Relaxed structures from a DFT study of an O vacancy near the interface of amorphous HfO2 on amorphous InGaZn4O7

They can include metastable forms and reference structures, such as a clean host or a free molecule. Learned potentials proposed many of the starting structures, and made any amorphous part.

A reaction's end (Ga11HHf40In11O156Zn44, charge +1), relaxed in r2SCAN:
263
Lattice="11 0 0 0 11 0 0 0 26.5684" pbc="T T T"
O 7.089 0.672 0.036
O 4.325 8.642 0.11
In 2.334 2.562 0.589
O 2.925 6.526 0.634
O 10.952 7.028 0.569
O 9.692 9.349 0.807
O 6.747 8.976 0.904
Zn 0.038 10.818 1.023
Zn 7.323 7.076 1.12
Zn 5.657 1.7 1.15
O 1.589 4.368 1.315
O 6.138 5.482 1.339
Zn 2.779 8.38 1.427
O 1.75 9.973 1.488
In 8.049 10.463 1.565
O 5.047 10.902 1.552
Zn 4.426 6.123 1.914
Zn 10.166 7.885 2.171
O 9.613 0.665 2.259
H 0.316 2.569 2.271
Zn 3.236 10.945 2.257
O 2.754 1.842 2.49
O 5.638 2.918 2.582
Zn 5.541 9.171 2.558
O 8.874 3.99 2.679
Zn 6.94 4.297 2.674
Ga 9.785 2.453 2.779
O 8.417 7.198 2.757
O 4.211 7.847 2.851
Zn 1.577 5.099 3.096
O 7.104 10.077 3.528
O 3.583 5.395 3.55
O 0.192 6.399 3.613
In 3.923 3.236 3.732
Zn 1.174 1.927 3.754
O 10.283 9.076 3.88
In 9.048 5.69 4.108
O 4.017 10.555 4.051
Zn 5.782 0.277 4.395
O 1.901 3.58 4.444
Zn 10.116 10.96 4.438
O 2.213 8.339 4.548
Zn 8.261 8.775 4.519
O 10.154 1.936 4.578
O 7.088 4.873 4.58
Ga 3.642 7.022 4.608
Ga 0.442 7.876 4.728
O 1.332 0.308 5.032
O 5.094 2.088 5.076
Ga 2.745 10.006 5.193
Zn 6.474 3.362 5.536
O 8.296 7.202 5.646
O 5.11 7.407 5.648
O 10.088 4.974 5.84
Zn 1.104 4.716 5.874
O 8.931 10.399 5.965
Zn 9.639 3.078 6.144
Zn 6.554 6.151 6.076
O 2.467 6.115 6.205
O 6.048 10.846 6.367
O 0.134 7.915 6.54
Ga 1.186 1.345 6.596
O 7.843 2.411 6.722
Zn 5.393 8.983 6.73
Zn 4.699 1.294 6.787
Ga 7.751 0.487 6.894
O 0.553 3.029 6.91
O 5.396 4.522 6.876
O 3.327 9.456 6.889
In 9.497 6.586 7.313
Zn 10.237 9.58 7.274
O 2.864 1.099 7.36
Zn 3.744 5.304 7.481
Zn 2.038 7.687 7.525
O 0.068 0.339 7.662
O 7.665 5.531 7.961
O 6.373 8.345 8.327
In 6.599 3.672 8.444
O 5.25 2.03 8.506
Ga 2.697 10.471 8.46
O 7.739 0.27 8.71
Zn 0.69 3.9 8.708
O 10.717 5.577 8.715
O 9.428 8.429 8.689
O 3.515 6.91 8.826
O 1.463 9.124 8.794
O 2.653 4.167 8.879
Zn 3.334 2.368 9.212
Ga 0.256 0.942 9.408
Zn 4.662 8.368 9.44
Zn 5.78 0.554 9.616
In 6.771 6.476 9.592
O 4.224 10.264 9.586
O 2.063 0.799 9.805
O 10.708 2.617 9.797
In 7.74 9.359 9.77
O 5.383 4.907 10.031
In 10.958 8.959 10.268
Zn 8.313 1.353 10.411
O 7.393 3.116 10.409
In 3.322 5.53 10.45
O 10.126 10.907 10.373
Ga 10.318 5.919 10.453
O 6.085 8.015 10.839
O 8.464 6.129 10.861
O 4.093 2.108 11.043
O 0.568 7.132 11.034
O 6.941 10.995 11.078
Zn 5.596 3.36 11.376
In 3.349 0 11.526
O 8.973 8.877 11.47
Zn 8.444 4.277 11.626
O 10.445 4.559 11.715
Zn 10.789 2.628 11.76
O 1.603 9.819 11.909
O 2.317 4.61 12.079
O 3.728 6.931 12.061
Zn 2.071 7.973 12.146
Zn 9.449 10.629 12.246
O 9.104 1.603 12.293
Zn 2.757 2.677 12.397
Zn 8.326 7.4 12.521
Ga 5.191 7.968 12.553
O 4.743 9.761 12.577
Zn 6.411 10.792 12.937
O 1.031 1.825 12.972
Zn 0.584 5.446 13.067
O 5.153 4.024 13.176
O 6.573 7.053 13.4
O 3.724 0.95 13.468
O 8.186 4.109 13.548
Zn 3.486 5.11 13.643
O 1.402 7.122 13.748
Zn 1.056 10.874 13.685
O 6.544 1.623 13.784
Ga 8.277 2.274 13.854
Zn 6.493 5.116 13.948
O 9.553 6.67 13.866
O 10.219 9.976 13.892
Zn 10.753 8.12 14.328
O 7.184 9.607 14.302
O 2.96 3.214 14.392
O 10.935 4.267 14.627
Zn 4.091 10.272 14.591
Hf 4.811 2.246 14.692
O 4.536 8.219 14.712
O 2.187 9.743 14.876
Hf 1.143 2.696 14.984
O 9.302 1.527 15.19
Hf 9.269 5.255 15.311
Hf 2.591 7.721 15.384
Hf 8.768 10.322 15.408
O 3.101 5.763 15.466
Hf 6.529 7.865 15.521
O 0.971 0.873 15.637
O 7.249 5.905 15.598
O 4.775 0.692 16.03
O 5.086 3.771 16.072
O 0.655 7.915 16.14
O 8.476 8.346 16.138
O 8.17 3.766 16.221
O 7.553 0.444 16.601
O 10.275 9.973 16.662
O 1.839 3.317 16.811
Hf 1.327 10.25 16.864
O 5.372 6.554 17.028
O 5.885 9.096 17.035
O 9.784 6.001 17.095
Hf 8.73 2.086 17.215
Hf 3.373 4.657 17.166
O 2.924 8.749 17.157
Hf 6.585 4.726 17.367
Hf 10.132 7.987 17.486
Hf 5.831 0.063 17.683
O 1.943 0.657 18.112
O 10.229 3.498 18.074
Hf 4.475 7.923 18.184
O 10.115 1.003 18.307
O 7.245 2.86 18.343
O 2.972 6.239 18.413
Hf 0.897 2.271 18.484
O 4.883 4.28 18.532
O 0.452 9.269 18.637
O 7.679 5.845 18.761
O 8.799 8.65 18.97
O 4.685 9.884 18.986
O 7.436 0.254 19.078
O 5.088 1.491 19.243
O 2.287 3.786 19.215
Hf 9.569 5.108 19.182
O 0.182 6.681 19.259
Hf 9.301 10.621 19.607
O 5.586 7.405 19.862
Hf 4.157 3.234 20.109
Hf 1.786 5.628 20.132
Hf 7.181 1.998 20.314
Hf 7.637 7.635 20.273
O 8.625 3.625 20.434
Hf 1.067 8.814 20.434
O 0.566 1.943 20.466
Hf 4.351 10.98 20.591
O 2.391 10.31 20.691
O 10.904 4.634 20.782
O 2.648 7.507 20.789
O 8.94 1.14 20.902
O 8.919 6.359 20.989
O 5.89 3.432 21.123
O 10.83 10.344 21.058
O 3.311 1.679 21.192
O 3.445 4.843 21.313
O 8.317 9.527 21.335
O 6.14 0.546 21.506
Hf 10.03 2.755 21.572
Hf 4.664 7.37 21.715
Hf 1.523 0.779 21.869
O 4.76 9.43 21.881
O 10.942 7.903 22.03
O 6.719 7.924 22.168
O 1.337 5.806 22.393
Hf 10.145 5.888 22.522
O 1.433 2.962 22.748
O 5.67 5.889 22.722
Hf 6.668 9.977 22.66
O 7.79 2.528 22.814
Hf 9.938 9.867 22.922
Hf 6.443 4.064 22.993
O 10.76 1.061 23.06
O 1.347 9.7 23.067
Hf 2.681 4.382 23.204
O 10.177 3.917 23.267
O 3.585 7.506 23.417
Hf 1.543 7.639 23.43
O 8.186 5.442 23.526
O 4.533 3.412 23.555
O 2.522 0.792 23.711
O 8.263 10.844 23.671
O 8.858 8.228 23.796
Hf 7.076 7.087 24.137
O 5.722 0.628 24.354
O 10.955 6.726 24.468
O 6.098 8.935 24.523
Hf 7.707 1.52 24.642
Hf 0.293 2.508 24.569
Hf 4.049 1.738 24.653
O 2.43 5.726 24.783
O 10.673 9.795 24.908
Zn 8.963 4.218 24.991
Hf 1.739 10.411 25.039
O 2.274 3.082 25.111
O 6.949 3.513 25.068
O 9.42 2.115 25.31
O 5.564 6.153 25.317
O 2.045 8.429 25.293
Hf 3.869 7.181 25.447
O 10.825 4.201 25.741
Hf 9.847 8.066 25.673
O 3.601 0.059 25.838
O 8.174 6.967 25.936
Hf 5.498 10.157 26.118
O 0.917 1.05 26.181
Zn 5.725 4.408 26.292
Hf 1.081 5.611 26.362
O 4.49 2.721 26.469

A reaction's end (Ga11HHf40In11O156Zn44, charge +1), relaxed in r2SCAN:
263
Lattice="11 0 0 0 11 0 0 0 26.5684" pbc="T T T"
O 4.308 8.664 0.12
O 10.975 7.038 0.512
H 9.366 1.408 0.565
O 2.975 6.527 0.661
O 9.679 9.312 0.776
O 6.729 8.945 0.878
In 1.386 2.48 1.03
Zn 0.136 10.553 0.956
Zn 7.337 7.077 1.116
Zn 5.664 1.72 1.171
O 6.209 5.467 1.376
O 9.417 1.076 1.506
O 1.482 4.525 1.509
Zn 2.845 8.366 1.485
In 8.023 10.429 1.498
O 5.055 10.918 1.511
O 1.77 9.909 1.716
Zn 4.479 6.096 1.919
Zn 10.225 7.822 2.149
Zn 3.269 0.005 2.255
Ga 10.088 2.601 2.545
Zn 5.548 9.208 2.525
O 2.768 1.863 2.552
O 5.766 2.842 2.687
O 9.011 4.055 2.674
Zn 7.054 4.24 2.656
O 8.448 7.259 2.768
O 4.289 7.827 2.879
Zn 1.617 5.189 3.264
O 7.185 10.143 3.48
O 3.639 5.399 3.587
O 0.195 6.5 3.619
In 3.966 3.239 3.703
Zn 1.244 1.897 3.867
O 10.326 9.16 3.856
O 4.096 10.537 4.044
In 9.088 5.711 4.104
O 10.196 1.851 4.342
Zn 5.84 0.331 4.375
Zn 8.303 8.752 4.424
O 1.938 3.588 4.5
O 7.148 4.862 4.574
Ga 3.717 7.035 4.614
O 2.272 8.338 4.586
Zn 10.258 10.932 4.648
Ga 0.476 7.955 4.734
O 1.39 0.281 5.125
O 5.085 2.089 5.108
Ga 2.837 9.998 5.206
Zn 6.494 3.349 5.503
O 8.341 7.217 5.63
O 5.157 7.403 5.689
O 10.13 4.955 5.82
Zn 1.138 4.706 5.934
Zn 9.672 3.042 6.004
O 8.991 10.394 6.034
Zn 6.602 6.135 6.067
O 2.488 6.11 6.24
O 6.103 10.845 6.348
O 0.158 7.929 6.542
Ga 1.258 1.33 6.684
O 7.903 2.392 6.651
Zn 5.456 8.992 6.743
Zn 4.752 1.278 6.808
Ga 7.79 0.492 6.909
O 0.531 2.985 6.889
O 5.432 4.514 6.867
O 3.389 9.477 6.916
In 9.525 6.58 7.301
Zn 10.277 9.56 7.343
O 2.925 1.116 7.438
Zn 3.784 5.294 7.48
Zn 2.066 7.67 7.535
O 0.125 0.312 7.712
O 7.687 5.544 7.953
In 6.628 3.682 8.436
O 6.409 8.357 8.352
O 5.306 2.028 8.516
Ga 2.725 10.451 8.492
O 7.766 0.279 8.725
Zn 0.684 3.877 8.7
O 10.729 5.561 8.709
O 9.461 8.399 8.723
O 3.548 6.903 8.835
O 1.496 9.097 8.812
O 2.654 4.149 8.861
Zn 3.366 2.363 9.214
Ga 0.273 0.924 9.456
Zn 4.685 8.365 9.451
Zn 5.796 0.555 9.645
In 6.784 6.478 9.592
O 4.249 10.258 9.613
O 2.075 0.772 9.844
O 10.718 2.603 9.807
In 7.774 9.359 9.782
O 5.39 4.904 10.015
In 10.993 8.945 10.307
Zn 8.322 1.365 10.412
O 7.409 3.127 10.406
In 3.32 5.516 10.438
Ga 10.321 5.912 10.446
O 10.13 10.88 10.389
O 8.47 6.126 10.862
O 6.087 7.997 10.857
O 4.11 2.101 11.038
O 0.589 7.101 11.037
O 6.964 10.983 11.091
Zn 5.605 3.363 11.361
O 8.98 8.858 11.488
In 3.342 10.986 11.536
Zn 8.442 4.284 11.64
O 10.44 4.558 11.718
Zn 10.791 2.635 11.772
O 1.595 9.788 11.913
O 2.308 4.59 12.059
O 3.729 6.89 12.089
Zn 2.082 7.949 12.17
Zn 9.425 10.624 12.248
O 9.106 1.605 12.293
Zn 2.762 2.668 12.395
Zn 8.308 7.389 12.533
Ga 5.185 7.952 12.561
O 4.73 9.743 12.582
Zn 6.397 10.778 12.936
O 1.034 1.823 12.97
Zn 0.573 5.444 13.072
O 5.147 4.012 13.159
O 6.556 7.034 13.416
O 3.715 0.943 13.456
O 8.176 4.106 13.558
Zn 3.492 5.127 13.597
Zn 1.038 10.868 13.685
O 6.541 1.612 13.774
O 1.379 7.119 13.764
Ga 8.271 2.27 13.853
O 9.539 6.663 13.877
O 10.2 9.975 13.891
Zn 6.476 5.095 13.969
Zn 10.732 8.121 14.326
O 7.156 9.591 14.296
O 2.955 3.211 14.404
O 10.926 4.263 14.632
Zn 4.073 10.26 14.598
Hf 4.807 2.236 14.675
O 4.509 8.214 14.724
O 2.17 9.728 14.871
Hf 1.137 2.693 14.988
O 9.289 1.523 15.192
Hf 9.261 5.252 15.326
O 3.101 5.761 15.414
Hf 2.563 7.719 15.407
Hf 8.734 10.322 15.392
Hf 6.496 7.848 15.53
O 0.963 0.858 15.603
O 7.239 5.896 15.611
O 4.75 0.69 16.019
O 5.099 3.771 16.035
O 8.449 8.345 16.133
O 8.166 3.762 16.23
O 0.623 7.931 16.15
O 7.522 0.447 16.578
O 10.235 9.993 16.653
O 1.813 3.314 16.826
Hf 1.289 10.269 16.862
O 5.345 6.557 17.02
O 5.848 9.093 17.029
Hf 3.366 4.639 17.094
O 9.769 6.007 17.111
Hf 8.705 2.075 17.217
O 2.88 8.774 17.175
Hf 6.568 4.716 17.366
Hf 10.088 8.002 17.478
Hf 5.809 0.056 17.672
O 1.89 0.692 18.098
O 10.212 3.505 18.081
Hf 4.429 7.921 18.187
O 10.095 1.024 18.331
O 7.208 2.848 18.329
O 2.92 6.214 18.302
Hf 0.867 2.302 18.536
O 4.845 4.257 18.497
O 0.35 9.33 18.648
O 7.649 5.829 18.758
O 8.74 8.65 18.947
O 7.418 0.253 19.048
O 4.679 9.879 18.985
O 5.05 1.492 19.236
Hf 9.534 5.102 19.194
O 2.252 3.784 19.261
O 0.176 6.743 19.273
Hf 9.288 10.605 19.579
O 5.57 7.382 19.827
Hf 4.134 3.238 20.092
Hf 1.783 5.675 20.061
Hf 7.14 1.977 20.305
Hf 7.605 7.628 20.26
O 8.577 3.614 20.411
Hf 1.039 8.814 20.405
O 0.557 1.999 20.55
O 2.69 7.576 20.587
O 2.34 10.345 20.572
Hf 4.308 10.977 20.575
O 10.874 4.637 20.783
O 8.896 1.102 20.889
O 8.921 6.375 20.956
O 5.847 3.404 21.132
O 10.805 10.361 21.061
O 3.271 1.683 21.205
O 3.539 5.032 21.173
O 8.266 9.506 21.317
O 6.102 0.515 21.482
Hf 9.932 2.722 21.603
Hf 4.622 7.343 21.658
Hf 1.515 0.736 21.856
O 4.668 9.413 21.881
O 10.876 7.992 22.048
O 6.65 7.914 22.137
O 1.346 5.949 22.289
Hf 10.169 5.853 22.47
O 5.629 5.861 22.717
Hf 6.574 9.963 22.666
O 7.802 2.511 22.758
Hf 9.808 9.858 22.851
O 10.761 1.142 23.009
Hf 6.462 4.055 22.989
O 1.594 9.73 22.964
O 1.669 3.297 23.085
Hf 2.91 4.72 23.129
O 10.204 3.898 23.268
O 3.473 7.272 23.341
O 8.179 5.455 23.44
Hf 1.449 7.722 23.443
O 4.538 3.476 23.642
O 8.19 10.847 23.642
O 2.292 1.014 23.792
O 8.745 8.248 23.791
Hf 7.041 7.054 24.104
O 5.643 0.69 24.377
O 10.908 6.668 24.414
O 5.988 8.907 24.488
Hf 7.66 1.525 24.639
Hf 0.422 2.482 24.577
O 10.745 9.585 24.692
Hf 3.916 1.926 24.875
O 2.463 5.641 24.891
O 7.079 3.572 25.014
Zn 9.028 4.187 24.96
Hf 1.772 10.43 24.958
O 9.429 2.047 25.317
O 5.552 6.171 25.321
O 2.085 8.423 25.263
Hf 3.848 7.199 25.456
Hf 9.816 7.993 25.609
O 2.197 2.851 25.708
O 3.562 0.04 25.783
O 10.848 4.133 25.806
O 8.159 6.897 25.909
O 0.714 0.766 26.105
Hf 5.46 10.198 26.053
Zn 5.832 4.453 26.273
O 4.814 2.801 26.425
Hf 1.119 5.556 26.434
O 7.093 0.603 26.53

A reaction's end (Ga11HHf40In11O156Zn44, charge +1), relaxed in r2SCAN:
263
Lattice="11 0 0 0 11 0 0 0 26.5684" pbc="T T T"
O 4.423 8.583 0.151
O 10.956 7.083 0.597
O 2.976 6.424 0.662
Zn 0.255 10.656 0.747
In 3.267 3.176 0.752
O 6.791 9.002 0.937
O 9.717 9.528 0.891
Zn 7.339 7.112 1.134
O 6.133 5.553 1.32
Zn 5.999 1.76 1.378
O 1.541 4.337 1.393
Zn 2.885 8.346 1.46
O 1.849 9.911 1.488
O 5.124 0.008 1.562
In 8.01 10.544 1.641
Zn 4.424 6.048 2.054
Zn 3.242 0.077 2.157
Zn 0.717 2.612 2.226
Zn 10.139 7.95 2.202
O 7.807 1.529 2.317
O 2.537 1.916 2.257
O 4.967 3.285 2.361
Ga 9.348 2.525 2.535
Zn 5.532 9.154 2.518
O 8.634 4.196 2.661
Zn 6.663 4.295 2.739
O 8.381 7.319 2.785
O 4.225 7.818 2.913
Zn 1.457 5.286 3.127
O 0.063 6.523 3.617
O 7.026 10.008 3.579
O 3.4 5.411 3.655
In 3.491 3.127 3.879
O 10.227 9.194 3.901
O 3.889 10.671 4.02
In 8.883 5.749 4.107
O 1.436 3.555 4.228
Zn 5.71 0.235 4.363
H 10.816 2.358 4.469
O 9.918 1.977 4.589
O 6.898 4.925 4.598
O 2.157 8.355 4.575
Zn 8.219 8.815 4.553
Ga 3.552 7.032 4.671
Zn 10.273 10.972 4.724
Ga 0.366 7.966 4.751
O 4.964 2.121 5.003
O 1.199 0.217 5.179
Ga 2.67 10.045 5.187
Zn 6.296 3.41 5.554
O 8.194 7.235 5.671
O 4.987 7.404 5.748
Zn 0.948 4.732 5.801
O 9.944 5.013 5.832
O 8.89 10.435 6.037
Zn 6.456 6.182 6.142
O 2.322 6.096 6.24
Zn 9.469 3.171 6.261
O 5.986 10.884 6.348
Ga 1.134 1.38 6.613
O 0.047 7.959 6.556
O 7.709 2.451 6.743
Zn 4.642 1.311 6.761
Zn 5.32 9.018 6.76
Ga 7.677 0.516 6.915
O 0.446 3.062 6.875
O 5.28 4.523 6.92
O 3.292 9.521 6.89
In 9.414 6.632 7.321
O 2.811 1.175 7.379
Zn 10.215 9.627 7.37
Zn 3.632 5.322 7.497
Zn 1.939 7.692 7.551
O 10.986 0.418 7.705
O 7.578 5.551 7.958
O 6.323 8.371 8.341
O 5.195 2.029 8.494
In 6.514 3.689 8.465
Ga 2.65 10.501 8.457
O 7.678 0.291 8.727
Zn 0.634 3.928 8.689
O 10.648 5.6 8.701
O 9.376 8.441 8.73
O 3.434 6.939 8.842
O 1.376 9.174 8.767
O 2.587 4.181 8.899
Zn 3.29 2.386 9.213
Ga 0.219 0.978 9.446
Zn 4.614 8.376 9.452
Zn 5.731 0.568 9.623
In 6.728 6.494 9.616
O 4.173 10.274 9.59
O 2.027 0.81 9.82
O 10.677 2.658 9.815
In 7.692 9.377 9.798
O 5.333 4.926 10.046
In 10.928 8.985 10.308
Zn 8.266 1.371 10.43
O 7.352 3.138 10.414
Ga 10.287 5.942 10.449
O 10.086 10.929 10.393
In 3.272 5.547 10.461
O 8.432 6.147 10.864
O 6.047 8.036 10.853
O 4.066 2.123 11.038
O 0.554 7.144 11.026
O 6.895 0.016 11.089
Zn 5.564 3.375 11.388
In 3.326 0.013 11.531
O 8.944 8.901 11.495
Zn 8.42 4.291 11.626
O 10.419 4.588 11.716
Zn 10.769 2.661 11.779
O 1.578 9.824 11.908
O 2.291 4.621 12.093
O 3.71 6.939 12.072
Zn 2.057 7.984 12.157
O 9.081 1.626 12.296
Zn 9.428 10.656 12.266
Zn 2.739 2.688 12.404
Zn 8.314 7.412 12.535
Ga 5.167 7.979 12.581
O 4.721 9.775 12.589
O 1.014 1.84 12.977
Zn 6.393 10.805 12.951
Zn 0.57 5.464 13.067
O 5.138 4.037 13.182
O 6.563 7.052 13.402
O 3.709 0.969 13.462
O 8.182 4.123 13.549
Zn 3.472 5.124 13.646
Zn 1.055 10.889 13.697
O 6.541 1.639 13.79
O 1.401 7.133 13.762
Ga 8.274 2.292 13.872
O 9.564 6.679 13.857
O 10.225 9.987 13.893
Zn 6.487 5.115 13.957
Zn 10.755 8.131 14.332
O 7.189 9.61 14.29
O 2.95 3.226 14.398
O 10.941 4.278 14.623
Zn 4.091 10.289 14.597
Hf 4.806 2.258 14.69
O 4.54 8.219 14.703
O 2.198 9.75 14.878
Hf 1.138 2.703 14.996
O 9.337 1.541 15.179
Hf 9.283 5.266 15.31
Hf 2.6 7.735 15.396
Hf 8.772 10.325 15.397
O 3.106 5.775 15.471
Hf 6.538 7.862 15.516
O 0.985 0.87 15.632
O 7.269 5.905 15.595
O 4.779 0.695 16.02
O 5.099 3.779 16.059
O 0.665 7.957 16.147
O 8.496 8.344 16.113
O 8.205 3.765 16.213
O 7.56 0.475 16.554
O 10.263 9.996 16.679
O 1.855 3.318 16.816
Hf 1.328 10.265 16.872
O 5.402 6.57 17.016
O 5.9 9.108 17.01
O 9.816 6.012 17.09
Hf 8.769 2.082 17.209
Hf 3.396 4.658 17.158
O 2.934 8.761 17.171
Hf 6.622 4.728 17.363
Hf 10.139 7.996 17.481
Hf 5.863 0.073 17.662
O 1.959 0.672 18.11
O 10.271 3.511 18.061
Hf 4.502 7.928 18.181
O 10.169 1.028 18.313
O 7.282 2.865 18.326
O 3.011 6.245 18.4
Hf 0.929 2.292 18.507
O 4.921 4.29 18.513
O 7.716 5.827 18.747
O 0.42 9.303 18.667
O 8.793 8.643 18.937
O 7.512 0.256 19.019
O 4.74 9.882 18.978
O 5.14 1.486 19.211
O 2.338 3.801 19.211
Hf 9.608 5.107 19.18
O 0.242 6.697 19.263
Hf 9.37 10.595 19.58
O 5.629 7.408 19.849
Hf 4.223 3.24 20.089
Hf 1.838 5.635 20.126
Hf 7.242 1.976 20.279
Hf 7.676 7.643 20.275
O 8.675 3.616 20.412
Hf 1.119 8.809 20.44
O 0.615 1.999 20.512
O 2.433 10.322 20.631
Hf 4.395 10.977 20.572
O 10.946 4.644 20.788
O 2.711 7.515 20.767
O 8.995 1.106 20.873
O 8.971 6.362 20.961
O 3.357 1.691 21.138
O 5.957 3.407 21.097
O 10.893 10.345 21.065
O 3.531 4.87 21.286
O 8.384 9.504 21.309
O 6.201 0.527 21.447
Hf 10.017 2.728 21.614
Hf 4.717 7.372 21.704
Hf 1.589 0.784 21.836
O 4.779 9.435 21.892
O 10.99 7.886 22.047
O 6.754 7.959 22.161
O 1.416 5.804 22.395
Hf 10.212 5.86 22.482
O 5.788 5.872 22.645
O 7.927 2.518 22.744
Hf 6.702 10.01 22.665
O 1.658 2.982 22.923
Hf 6.575 4.055 22.943
Hf 9.999 9.834 22.899
O 1.5 9.637 22.995
O 10.893 1.066 23.063
Hf 2.852 4.444 23.198
O 10.302 3.913 23.259
O 3.638 7.36 23.416
Hf 1.592 7.609 23.444
O 8.291 5.461 23.474
O 2.689 0.757 23.619
O 4.672 3.42 23.552
O 8.364 10.837 23.612
O 8.91 8.209 23.788
Hf 7.137 7.076 24.088
O 5.829 0.597 24.212
O 0.009 6.692 24.531
O 6.147 8.917 24.511
Hf 7.827 1.478 24.648
Hf 4.174 1.713 24.608
Hf 0.496 2.431 24.673
O 2.481 5.655 24.842
O 10.8 9.658 24.842
Zn 9.129 4.163 24.916
Hf 1.922 10.371 24.925
O 7.187 3.54 24.995
O 5.631 6.12 25.243
O 9.555 2.08 25.277
O 2.164 8.373 25.286
O 2.531 2.956 25.357
Hf 3.934 7.134 25.482
Hf 9.866 8.057 25.661
O 3.735 0.006 25.766
O 10.954 4.154 25.766
O 0.927 0.83 25.939
O 8.182 6.99 25.937
Hf 5.6 10.141 26.094
Zn 6.056 4.469 26.244
O 5.042 2.649 26.349
O 7.232 0.474 26.392
Hf 1.082 5.648 26.36
